Relaxed structures from a DFT study of these cases:
- MoO2Cl2 adsorbed on a full inhibitor layer of butylphosphonic acid (bound by BuPO3H2 + H* → PC4H10O3* + H2; 5.1 per nm²) on Si(100)-(2×1), with one H on each dimer atom
- the reaction [C4H9O3P]H* + MoO2Cl2 → [C4H9O3P]MoO2Cl* + HCl at a full inhibitor layer of butylphosphonic acid (bound by BuPO3H2 + H* → PC4H10O3* + H2; 5.1 per nm²) on Si(100)-(2×1), with one H on each dimer atom
- the reaction Si-H* + MoO2Cl2 → Si-Cl* + MoHO2Cl at a full inhibitor layer of butylphosphonic acid (bound by BuPO3H2 + H* → PC4H10O3* + H2; 5.1 per nm²) on Si(100)-(2×1), with one H on each dimer atom
- the reaction Si-H* + MoO2Cl2 → Si-MoO2Cl* + HCl at a full inhibitor layer of butylphosphonic acid (bound by BuPO3H2 + H* → PC4H10O3* + H2; 5.1 per nm²) on Si(100)-(2×1), with one H on each dimer atom
- MoO2Cl2 adsorbed on a full inhibitor layer of butylphosphonic acid (bound by BuPO3H2 + H* → PC4H10O3* + H2; 5.1 per nm²), less one molecule per cell, on Si(100)-(2×1), with one H on each dimer atom
- the reaction Si-H* + MoO2Cl2 → Si-Cl* + MoHO2Cl at a full inhibitor layer of butylphosphonic acid (bound by BuPO3H2 + H* → PC4H10O3* + H2; 5.1 per nm²), less one molecule per cell, on Si(100)-(2×1), with one H on each dimer atom
- the reaction Si-H* + MoO2Cl2 → Si-MoO2Cl* + HCl at a full inhibitor layer of butylphosphonic acid (bound by BuPO3H2 + H* → PC4H10O3* + H2; 5.1 per nm²), less one molecule per cell, on Si(100)-(2×1), with one H on each dimer atom

They can include metastable forms and reference structures, such as a clean host or a free molecule. Learned potentials proposed many of the starting structures, and made any amorphous part.

A slab (C20ClH68MoO17P5Si56), relaxed in r2SCAN+rVV10 with the first 32 atoms held:
168
Lattice="10.8715 0 0 0 10.8715 0 0 0 32.5" pbc="T T F"
H 0.806 0.806 6.005
H 6.239 0.804 6
H 1.912 1.912 6.005
H 7.35 1.914 6
H 3.524 3.524 6.005
H 8.957 3.522 6
H 4.63 4.63 6.005
H 10.068 4.632 6
H 0.804 6.239 6
H 6.242 6.242 6.005
H 7.348 7.348 6.005
H 1.914 7.35 6
H 3.522 8.957 6
H 8.959 8.959 6.005
H 4.632 10.068 6
H 10.066 10.066 6.005
Si 0 0 6.928
Si 5.436 0 6.928
Si 2.718 2.718 6.928
Si 8.154 2.718 6.928
Si 0 5.436 6.928
Si 5.436 5.436 6.928
Si 2.718 8.154 6.928
Si 8.154 8.154 6.928
Si 4.077 1.359 8.287
Si 9.513 1.359 8.287
Si 1.359 4.077 8.287
Si 6.795 4.077 8.287
Si 4.077 6.795 8.287
Si 9.513 6.795 8.287
Si 1.359 9.513 8.287
Si 6.795 9.513 8.287
Si 8.143 0.013 9.649
Si 5.46 2.696 9.636
Si 10.837 2.749 9.65
Si 8.173 5.41 9.644
Si 2.693 5.469 9.641
Si 0.022 8.126 9.637
Si 2.735 10.854 9.639
Si 5.42 8.172 9.651
Si 1.343 1.354 10.915
Si 4.094 4.099 10.902
Si 6.806 6.787 10.937
Si 9.514 9.483 10.931
Si 6.806 1.367 11.066
Si 9.495 4.083 11.1
Si 1.347 6.798 11.082
Si 4.074 9.52 11.07
Si 2.712 2.751 12.181
Si 10.868 10.844 12.242
Si 5.458 5.425 12.264
Si 8.175 8.117 12.28
Si 5.451 0.008 12.447
Si 8.136 2.715 12.501
Si 10.844 5.463 12.496
Si 2.708 8.167 12.465
Si 4.053 1.504 13.63
Si 9.55 1.24 13.706
Si 1.403 4.008 13.676
Si 4.125 6.731 13.7
Si 6.855 9.432 13.705
Si 1.305 9.583 13.75
Si 6.726 4.146 13.795
Si 9.478 6.891 13.844
Si 2.277 0.582 14.795
Si 0.475 2.196 14.85
Si 3.193 4.934 14.887
Si 5.903 7.662 14.919
Si 8.673 10.282 14.932
Si 4.892 3.248 14.968
Si 7.648 5.95 15.027
Si 10.465 8.672 15.104
H 10.845 2.532 16.193
O 2.979 0.289 16.308
O 7.615 2.017 16.338
H 5.12 2.885 16.384
O 5.345 8.208 16.418
O 2.725 5.415 16.452
O 8.165 10.501 16.507
O 8.055 5.58 16.61
H 8.366 2.531 16.754
O 5.784 0.387 17.043
P 7.212 0.725 17.156
O 2.234 3.041 17.173
H 10.68 4.281 17.536
P 2.048 4.485 17.519
O 0.554 4.955 17.529
O 1.756 9.38 17.537
H 1.499 1.899 17.646
O 9.213 3.577 17.625
O 9.165 7.745 17.592
P 2.284 10.81 17.645
O 5.32 6.011 17.687
P 5.125 7.48 17.786
H 3.02 8.355 17.808
Mo 10.61 8.614 17.797
O 1.145 0.953 17.898
P 8.201 4.667 17.864
H 6.099 4.815 18.012
O 6.792 4.079 18.169
O 3.686 7.808 18.293
O 10.122 10.103 18.375
H 7.23 8.125 18.627
C 7.829 0.829 18.846
H 8.772 1.385 18.828
H 4.338 10.411 18.751
H 6.016 9.36 18.857
C 3.433 0.097 18.985
H 3.725 1.154 18.998
H 3.812 4.488 19.029
C 6.198 8.285 18.957
C 2.773 4.819 19.109
H 9.721 5.945 19.131
H 8.108 10.674 19.093
C 8.703 5.598 19.299
H 2.787 5.892 19.293
H 8.074 6.48 19.408
Cl 0.708 7.501 19.595
H 6.544 2.367 19.685
C 6.894 1.361 19.928
H 6.003 0.728 19.983
H 1.966 3 19.974
C 2.043 4.066 20.222
H 1.016 4.441 20.303
H 2.583 9.453 20.256
C 2.772 10.529 20.295
H 1.791 0.137 20.398
H 9.204 3.803 20.385
C 5.961 7.815 20.392
H 6.128 6.734 20.468
C 8.649 4.731 20.558
H 4.911 7.979 20.661
H 7.613 4.438 20.765
H 7.907 8.385 21.116
H 8.479 2.026 21.213
C 7.605 1.372 21.281
H 6.685 9.623 21.278
C 6.855 8.547 21.384
H 4.607 10.394 21.401
H 8.006 0.374 21.491
H 3.772 3.832 21.471
C 3.619 10.855 21.515
H 3.793 1.065 21.558
C 2.75 4.219 21.563
H 10.302 5.629 21.598
H 2.846 5.285 21.798
C 9.236 5.448 21.769
H 8.779 6.438 21.862
H 6.264 2.795 22.22
C 6.715 1.821 22.43
H 1.904 2.438 22.462
H 5.901 1.114 22.6
C 2.019 3.501 22.688
H 1.02 3.918 22.83
C 6.6 8.128 22.823
H 2.846 9.289 22.796
C 2.978 10.374 22.808
H 1.99 10.821 22.947
H 9.459 3.662 22.984
H 6.765 7.055 22.957
C 9.033 4.666 23.059
H 5.567 8.34 23.11
H 7.969 4.55 23.282
H 7.277 1.912 23.361
H 7.255 8.655 23.518
H 2.554 3.584 23.636
H 3.586 10.63 23.678
H 9.501 5.165 23.909

A slab (C20Cl2H69MoO17P5Si56), relaxed in r2SCAN+rVV10 with the first 32 atoms held:
170
Lattice="10.8715 0 0 0 10.8715 0 0 0 32.5" pbc="T T F"
H 0.806 0.806 6.005
H 6.239 0.804 6
H 1.912 1.912 6.005
H 7.35 1.914 6
H 3.524 3.524 6.005
H 8.957 3.522 6
H 4.63 4.63 6.005
H 10.068 4.632 6
H 0.804 6.239 6
H 6.242 6.242 6.005
H 7.348 7.348 6.005
H 1.914 7.35 6
H 3.522 8.957 6
H 8.959 8.959 6.005
H 4.632 10.068 6
H 10.066 10.066 6.005
Si 0 0 6.928
Si 5.436 0 6.928
Si 2.718 2.718 6.928
Si 8.154 2.718 6.928
Si 0 5.436 6.928
Si 5.436 5.436 6.928
Si 2.718 8.154 6.928
Si 8.154 8.154 6.928
Si 4.077 1.359 8.287
Si 9.513 1.359 8.287
Si 1.359 4.077 8.287
Si 6.795 4.077 8.287
Si 4.077 6.795 8.287
Si 9.513 6.795 8.287
Si 1.359 9.513 8.287
Si 6.795 9.513 8.287
Si 5.455 2.699 9.643
Si 10.847 2.737 9.646
Si 8.179 5.408 9.632
Si 0.02 8.128 9.633
Si 5.411 8.181 9.646
Si 2.738 10.857 9.634
Si 8.13 0.026 9.656
Si 2.706 5.452 9.657
Si 1.364 1.357 10.92
Si 6.801 6.788 10.903
Si 9.523 9.506 10.92
Si 4.09 4.068 10.951
Si 6.781 1.373 11.089
Si 9.492 4.064 11.075
Si 1.352 6.8 11.071
Si 4.078 9.543 11.073
Si 8.15 8.144 12.224
Si 0.02 10.857 12.239
Si 2.714 2.701 12.263
Si 5.488 5.426 12.254
Si 10.859 5.421 12.447
Si 2.709 8.191 12.444
Si 5.411 0.037 12.503
Si 8.136 2.717 12.503
Si 4.148 6.766 13.635
Si 9.577 1.26 13.692
Si 1.4 4.008 13.701
Si 9.449 6.848 13.699
Si 6.855 9.457 13.693
Si 3.994 1.459 13.813
Si 6.724 4.133 13.815
Si 1.316 9.592 13.762
Si 3.198 5.021 14.84
Si 0.44 2.235 14.923
Si 7.632 6.01 14.938
Si 5.898 7.686 14.886
Si 10.408 8.598 14.924
Si 8.716 10.28 14.874
Si 2.162 0.556 15.014
Si 4.871 3.295 15.014
O 7.796 2.062 16.346
H 10.773 2.557 16.255
O 2.701 5.734 16.293
H 10.722 8.261 16.344
H 5.163 2.974 16.429
O 5.469 8.184 16.43
O 8.375 10.519 16.493
O 2.533 0.152 16.64
O 8.067 5.929 16.571
H 8.405 2.721 16.798
O 0.37 5.186 16.811
O 2.22 3.397 17.056
H 10.526 4.555 17.106
O 6.056 0.422 17.225
P 7.489 0.767 17.191
P 1.84 4.819 17.248
O 9.14 3.861 17.606
P 8.141 4.97 17.807
P 4.969 7.692 17.83
O 3.441 8.004 17.917
O 5.152 6.232 18.044
P 2.215 0.464 18.12
O 0.854 1.231 18.144
O 6.74 4.357 18.055
H 6.017 5.094 18.054
H 3.093 8.838 18.304
H 3.464 2.392 18.391
H 4.479 0.966 18.524
H 9.232 1.48 18.599
H 6.879 8.808 18.643
C 8.324 0.897 18.777
C 3.528 1.403 18.852
C 2.031 5.397 18.928
H 5.433 9.722 18.926
O 2.045 10.022 18.913
H 0.371 1.056 18.991
H 1.693 6.436 18.972
C 5.849 8.713 19.005
H 8.642 10.75 19.026
H 9.649 6.267 19.077
H 8.045 6.963 19.077
H 3.1 5.396 19.162
C 8.588 6.019 19.177
O 10.63 8.58 19.458
H 0.177 4.513 19.62
H 7.201 2.51 19.658
H 1.566 3.468 19.767
C 7.52 1.498 19.92
C 1.241 4.506 19.888
H 6.607 0.91 20.059
O 0.16 0.301 20.404
C 3.399 1.476 20.38
C 5.798 8.184 20.438
H 3.861 3.566 20.533
C 8.278 5.357 20.521
H 6.42 7.29 20.526
Mo 0.654 9.537 20.513
H 8.752 4.37 20.571
H 7.2 5.176 20.591
H 2.35 1.602 20.675
H 5.25 2.524 20.679
H 4.784 7.862 20.68
H 3.72 0.527 20.823
C 4.205 2.625 20.974
H 9.212 2.143 21.075
C 8.323 1.518 21.216
H 7.281 9.535 21.214
C 1.396 4.919 21.346
H 5.638 10.139 21.296
H 8.706 0.513 21.421
Cl 2.59 8.685 21.45
C 6.249 9.24 21.441
H 1.058 5.953 21.473
H 2.458 4.923 21.614
H 8.367 7.236 21.552
C 8.738 6.216 21.691
H 9.827 6.301 21.669
H 10.428 4.021 22.051
H 0.947 2.958 22.161
H 7.117 3.003 22.244
C 0.624 3.995 22.277
C 7.523 2.002 22.412
C 4.091 2.682 22.491
Cl 10.432 9.107 22.487
H 6.68 1.335 22.609
H 3.058 2.838 22.806
H 4.432 1.748 22.944
H 4.694 3.49 22.908
C 6.144 8.787 22.889
C 8.283 5.682 23.041
H 7.193 5.608 23.085
H 6.758 7.906 23.075
H 5.112 8.535 23.144
H 8.685 4.686 23.233
H 8.137 2.037 23.314
H 0.749 4.274 23.325
H 6.476 9.571 23.572
H 8.609 6.336 23.852
